Relaxed surfaces of FeBeTe2 (P-4m2)

Miller indices refer to the conventional cell with roughly a = 4.1 Å, c = 5.9 Å. A slab's termination, or an adsorbate's site, needn't be the most stable one. Unless it was free, the lattice is the bulk crystal's, which may come from another functional.

A (112) slab (10 Be, 10 Fe and 20 Te atoms), relaxed in r2SCAN+rVV10:
40
Lattice="5.707 0 0 0 16.7044 0 0 0 22.7744" pbc="T T F"
Te 4.224 0.318 6.898
Te 4.224 8.67 6.898
Te 4.395 4.777 7.133
Te 4.395 13.13 7.133
Fe 3.328 2.535 7.836
Be 3.168 6.717 7.758
Fe 3.328 10.887 7.836
Be 3.168 15.07 7.758
Fe 5.469 0.592 9.183
Be 5.632 4.757 9.236
Te 1.311 6.789 9.24
Fe 5.469 8.944 9.183
Be 5.632 13.11 9.236
Te 1.311 15.141 9.24
Te 1.3 2.722 9.413
Te 1.3 11.075 9.413
Te 4.205 4.774 11.279
Te 4.205 13.127 11.279
Be 2.761 2.779 11.387
Fe 2.781 6.956 11.387
Be 2.761 11.132 11.387
Fe 2.781 15.308 11.387
Te 4.205 0.785 11.495
Te 4.205 9.137 11.495
Te 1.3 2.837 13.361
Te 1.3 11.189 13.361
Be 5.632 0.802 13.539
Te 1.311 7.122 13.534
Be 5.632 9.154 13.539
Te 1.311 15.474 13.534
Fe 5.469 4.967 13.591
Fe 5.469 13.319 13.591
Fe 3.328 3.024 14.939
Fe 3.328 11.376 14.939
Be 3.168 7.194 15.016
Be 3.168 15.546 15.016
Te 4.395 0.782 15.641
Te 4.395 9.134 15.641
Te 4.224 5.241 15.876
Te 4.224 13.594 15.876

A (101) slab (8 Be, 8 Fe and 16 Te atoms), relaxed in r2SCAN+rVV10 with the first 16 atoms held:
32
Lattice="7.3126 0 0 0 8.0709 0 0 0 25.2703" pbc="T T F"
Fe 5.086 0 10.495
Be 1.429 2.018 10.495
Fe 5.086 4.035 10.495
Be 1.429 6.053 10.495
Te 2.591 0 11.264
Te 2.591 4.035 11.264
Te 6.467 2.018 11.41
Te 6.467 6.053 11.41
Fe 2.859 0 13.861
Be 6.515 2.018 13.861
Fe 2.859 4.035 13.861
Be 6.515 6.053 13.861
Te 0.364 0 14.629
Te 0.364 4.035 14.629
Te 4.24 2.018 14.775
Te 4.24 6.053 14.775
Te 5.153 0 7.887
Te 5.153 4.035 7.887
Te 1.466 2.018 7.994
Te 1.466 6.053 7.994
Be 3.85 2.018 8.099
Be 3.85 6.053 8.099
Fe 0.298 0 9.31
Fe 0.298 4.035 9.31
Be 4.303 2.018 17.243
Be 4.303 6.053 17.243
Fe 0.483 0 17.277
Fe 0.483 4.035 17.277
Te 1.889 2.018 18.012
Te 1.889 6.053 18.012
Te 5.355 0 18.146
Te 5.355 4.035 18.146

A (201) slab (12 Be, 12 Fe and 24 Te atoms, net moment 0.6 μB), relaxed in r2SCAN+rVV10 with the first 20 atoms held:
48
Lattice="8.0709 0 0 -4.0354 12.8469 0 0 0 25.3162" pbc="T T F"
Te 2.018 6.095 10.524
Te 6.053 6.095 10.524
Be 2.018 0.993 10.961
Be 6.053 0.993 10.961
Te 0 2.315 11.399
Te 4.035 2.315 11.399
Fe 0 10.312 11.919
Fe 4.035 10.312 11.919
Te -2.018 11.885 12.439
Te 2.018 11.885 12.439
Be -2.018 6.783 12.877
Be 2.018 6.783 12.877
Te 0 8.105 13.314
Te 4.035 8.105 13.314
Fe 0 3.254 13.835
Fe 4.035 3.254 13.835
Te 2.018 4.827 14.355
Te 6.053 4.827 14.355
Be -2.018 12.573 14.792
Be 2.018 12.573 14.792
Te 0 3.686 7.43
Te 4.035 3.68 7.435
Be 2.014 2.486 7.924
Be 6.056 2.486 7.924
Te 2.016 0.208 8.583
Te 6.055 0.208 8.583
Te 0 9.598 9.387
Te 4.035 9.596 9.386
Be -2.018 8.364 9.748
Be 2.018 8.364 9.748
Fe 0 4.514 9.896
Fe 4.035 4.514 9.898
Fe 0 12.389 10.18
Fe 4.035 12.394 10.19
Te 0 1.016 15.224
Te 4.035 1.022 15.223
Fe 0 9.079 15.771
Fe 4.035 9.053 15.766
Te -2.015 10.602 16.232
Te 2.015 10.602 16.232
Be 2.032 5.648 16.743
Be 6.039 5.648 16.743
Fe 0 2.834 17.085
Fe 4.035 2.826 17.097
Te 0 6.966 17.206
Te 4.035 6.957 17.225
Te 2.015 3.76 18.344
Te 6.056 3.76 18.344
